Relaxed structures: Pnma YScO3(100) on Amm2 BaTiO3(010)

1 cell of YScO3(100) on 2 of BaTiO3(010), with [001] along [001]; the film is strained by +4.9% and +0.7% in the plane and −1.8% along its normal. The learned potential PET-MAD placed the film on the substrate, for up to three pairs of terminations. DFT then relaxed up to 6 Å on each side of the interface, with the rest of the substrate held and the rest of the film rigid, and the same atoms of each slab alone.

The interface (14 Ba, 84 O, 14 Sc, 14 Ti and 14 Y atoms), relaxed in r2SCAN+rVV10:
140
Lattice="0 5.6833 0 -7.9432 0 0 0 0 51.84" pbc="T T F"
O -5.959 1.417 6.668
O -1.988 1.417 6.668
Ba -7.94 0.006 7.727
Ba -3.968 0.006 7.727
O -3.977 3.015 7.825
O -0.005 3.015 7.825
Ti -5.948 2.628 7.91
Ti -1.976 2.628 7.91
O -5.961 4.432 9.211
O -1.989 4.432 9.211
O -5.957 1.513 9.33
O -1.985 1.513 9.33
O -3.975 0.065 10.66
O -0.003 0.065 10.66
Ba -7.94 2.854 10.71
Ba -3.969 2.854 10.71
Ti -5.951 5.599 10.656
Ti -1.98 5.599 10.656
O -5.957 1.513 12.12
O -1.986 1.513 12.12
O -5.957 4.354 12.074
O -1.986 4.354 12.074
Ba -3.972 0.007 13.514
Ba 0 0.007 13.514
Ti -5.957 2.783 13.514
Ti -1.986 2.783 13.514
O -3.972 2.919 13.514
O 0 2.919 13.514
O -5.957 1.513 14.908
O -1.986 1.513 14.908
O -5.957 4.354 14.954
O -1.986 4.354 14.954
O -3.972 0.078 16.348
O 0 0.078 16.348
Ba -3.972 2.849 16.348
Ba 0 2.849 16.348
Ti -5.957 5.625 16.348
Ti -1.986 5.625 16.348
O -5.957 4.354 17.742
O -1.986 4.354 17.742
O -5.957 1.513 17.788
O -1.986 1.513 17.788
Ba -3.972 0.007 19.182
Ba 0 0.007 19.182
Ti -5.957 2.783 19.182
Ti -1.986 2.783 19.182
O -3.972 2.919 19.182
O 0 2.919 19.182
O -5.948 1.518 20.567
O -1.985 1.517 20.567
O -5.959 4.363 20.636
O -1.97 4.361 20.633
O -7.915 0.101 22.012
O -3.939 0.053 22.011
Ba -3.983 2.866 22.018
Ba -0.012 2.856 22.014
Ti -6.02 5.647 22.023
Ti -2.027 5.643 22.018
O -5.915 1.526 23.414
O -2.013 1.537 23.418
O -6.001 4.371 23.443
O -1.93 4.382 23.437
Ba -3.983 0.021 24.74
O -7.93 2.737 24.885
Ti -6.012 2.798 24.877
Ti -1.985 2.795 24.879
O -3.95 3.122 24.945
Ba -0.012 5.682 24.855
O -5.638 1.476 26.104
O -2.294 1.459 26.103
O -6.219 4.067 26.476
O -1.708 4.057 26.478
Y -3.974 2.925 27.352
O -7.941 0.794 27.51
Sc -5.993 0.13 27.692
Sc -1.948 0.125 27.695
Y 0 2.971 27.78
O -3.97 5.146 27.876
O -5.39 1.848 28.754
O -2.554 1.842 28.756
O -6.473 4.707 29.342
O -1.457 4.696 29.335
O -7.941 2.275 30.034
Y -3.974 0.258 30.125
Sc -5.965 2.988 30.41
Sc -1.974 2.986 30.414
Y 0 0.077 30.692
O -3.968 3.726 30.715
O -5.431 1.263 31.503
O -2.514 1.26 31.503
O -6.473 4.098 32.13
O -1.442 4.101 32.124
O -0.003 0.885 32.883
Y -3.983 2.916 32.904
Sc -5.956 0.156 33.207
Sc -1.987 0.155 33.208
Y -7.931 3.076 33.506
O -3.971 5.113 33.531
O -5.442 1.901 34.282
O -2.529 1.893 34.289
O -6.5 4.739 34.933
O -1.47 4.742 34.939
Y -3.961 0.24 35.714
O -7.941 2.274 35.689
Sc -5.955 3.001 36.012
Sc -1.985 3 36.013
Y -0.012 0.075 36.315
O -3.974 3.729 36.337
O -5.411 1.264 37.099
O -2.502 1.256 37.09
O -6.473 4.098 37.744
O -1.442 4.101 37.737
O -0.003 0.885 38.496
Y -3.983 2.916 38.518
Sc -5.956 0.156 38.821
Sc -1.987 0.155 38.822
Y -7.931 3.076 39.12
O -3.971 5.113 39.145
O -5.442 1.901 39.896
O -2.529 1.893 39.903
O -6.495 4.699 40.498
O -1.45 4.699 40.499
Y -3.969 0.231 41.295
O -0.003 2.303 41.424
Sc -5.939 3.03 41.632
Sc -2.007 3.028 41.626
O -3.973 3.729 41.996
Y -0.003 5.675 41.962
O -5.471 1.213 42.602
O -2.469 1.21 42.602
O -6.502 4.223 43.301
O -1.444 4.223 43.301
O 0 0.73 44.166
Y -3.973 3.153 44.279
Sc -5.839 0.392 44.356
Sc -2.104 0.391 44.358
Y -0.003 2.878 44.444
O -3.972 5.266 44.755
O -5.81 2.229 45.165
O -2.137 2.228 45.169

The strained slab of Pnma YScO3(100) alone (42 O, 14 Sc and 14 Y atoms), relaxed in r2SCAN+rVV10:
70
Lattice="0 5.6833 0 -7.9432 0 0 0 0 32" pbc="T T F"
O -6.107 3.794 6.855
O -1.829 3.795 6.857
O -7.941 0.759 7.258
Y -3.968 3.146 7.582
Y -7.939 2.869 7.746
Sc -6.078 5.632 7.661
Sc -1.863 5.633 7.661
O -3.97 5.3 7.835
O -5.422 1.786 8.707
O -2.519 1.786 8.709
O -6.447 4.798 9.414
O -1.506 4.807 9.42
Y -3.967 0.333 10.046
O -7.942 2.28 10.019
Sc -5.977 2.984 10.382
Sc -1.963 2.986 10.387
O -3.97 3.711 10.554
Y -0.001 0.1 10.727
O -5.418 1.315 11.512
O -2.526 1.317 11.514
O -6.473 4.111 12.117
O -1.442 4.114 12.11
O -0.003 0.898 12.869
Y -3.982 2.929 12.89
Sc -5.956 0.169 13.194
Sc -1.986 0.168 13.194
Y -7.931 3.089 13.493
O -3.97 5.126 13.518
O -5.441 1.914 14.269
O -2.528 1.906 14.276
O -6.499 4.752 14.919
O -1.47 4.755 14.925
Y -3.96 0.253 15.701
O -7.94 2.287 15.676
Sc -5.955 3.014 15.999
Sc -1.984 3.013 15.999
Y -0.012 0.088 16.302
O -3.973 3.742 16.324
O -5.41 1.277 17.085
O -2.501 1.269 17.076
O -6.473 4.111 17.731
O -1.442 4.114 17.724
O -0.003 0.898 18.483
Y -3.982 2.929 18.504
Sc -5.956 0.169 18.808
Sc -1.986 0.168 18.808
Y -7.931 3.089 19.107
O -3.97 5.126 19.132
O -5.441 1.914 19.882
O -2.528 1.906 19.889
O -6.495 4.712 20.485
O -1.449 4.712 20.485
Y -3.969 0.244 21.282
O -0.002 2.316 21.411
Sc -5.938 3.043 21.618
Sc -2.006 3.041 21.612
Y -0.002 0.005 21.949
O -3.973 3.742 21.983
O -5.47 1.226 22.588
O -2.469 1.223 22.589
O -6.501 4.236 23.288
O -1.444 4.236 23.288
O 0 0.743 24.153
Sc -5.838 0.404 24.342
Sc -2.103 0.404 24.345
Y -3.973 3.166 24.266
Y -0.003 2.89 24.431
O -3.971 5.279 24.741
O -5.809 2.242 25.151
O -2.137 2.241 25.156
